Crystal record: Sr4AgAuO4F2 (C2/m)

Sr4AgAuO4F2 was modelled from Ba2CuO2F (R-3m; itself a constructed crystal) by replacing Cu by Au, then replacing 50% of the Au by Ag in an ordered pattern, then replacing Ba by Sr.

How was it computed?
HSE06: hybrid DFT (our DFT code), gave the structure
r2SCAN: meta-GGA DFT (our DFT code), relaxed for itself
HISS+SOC: hybrid DFT (our DFT code), at the HSE06 geometry

Computing times, on virtual CPUs of a shared AMD EPYC server
Method | k-points | One run
HSE06 (our DFT code) | 6×4×6 | 90 s on 6 CPUs
HSE06 (VASP) | 4×3×4 | not given
r2SCAN (our DFT code) | 6×4×6 | 1.8 min on 1 CPU
mBJ (VASP) | 6×4×6 | not given
HLE17 (VASP) | 6×4×6 | not given
HISS+SOC (our DFT code) | 4×3×4 | 3.9 min on 8 CPUs
One run is the wall time to compute the 12-atom cell from scratch, at fixed geometry with those k-points, plus any analysis of its bands, orbitals and charges, which differs between methods. Semilocal runs correct the energies, forces and stresses of HSE06 (VASP) and HISS+SOC (our DFT code) for a coarse k-mesh, and a single run's time leaves them out.

HISS is a doubly range-separated hybrid on PBE, with exact exchange only at middle range.

Where are the atoms?
The crystal is monoclinic (C2/m). Its primitive cell in fractional coordinates:
a, b, c = 3.928, 6.793, 9.023 Å; α, β, γ = 97.14°, 102.57°, 90°
O 0.1172 0.0387 0.2344
O 0.6146 0.5397 0.2292
O 0.8828 0.9613 0.7656
O 0.3854 0.4603 0.7708
F 0.7501 0.2571 0.5003
F 0.2499 0.7429 0.4997
Ag 0 0 0
Au 0.5 0.5 0
Sr 0.344 0.1139 0.6881
Sr 0.8457 0.6148 0.6913
Sr 0.656 0.8861 0.3119
Sr 0.1543 0.3852 0.3087

What does the calculation predict?
Property | HSE06 | r2SCAN | HISS+SOC
Band gap (eV) | 3.98 | 2.95 | 4.34
Formation energy (eV/atom) | −2.400 | −2.544 | n/a
Volume per atom (Å³) | 19.42 | 19.18 | n/a
Harmonic-mean electron mass (m_e) | n/a | n/a | 0.750
Harmonic-mean hole mass (m_e) | n/a | n/a | 1.64

In HSE06 the gap is indirect; the valence edge is mainly O p and Au d. PBEsol in our DFT code disagrees on the harmonic-mean electron mass, giving 1.057 m_e. HLE17 in the program VASP disagrees on the harmonic-mean electron mass, giving 1.011 m_e.

What is known of its stability?
At 0 K, PBEsol in our DFT code finds no imaginary vibration at the zone centre.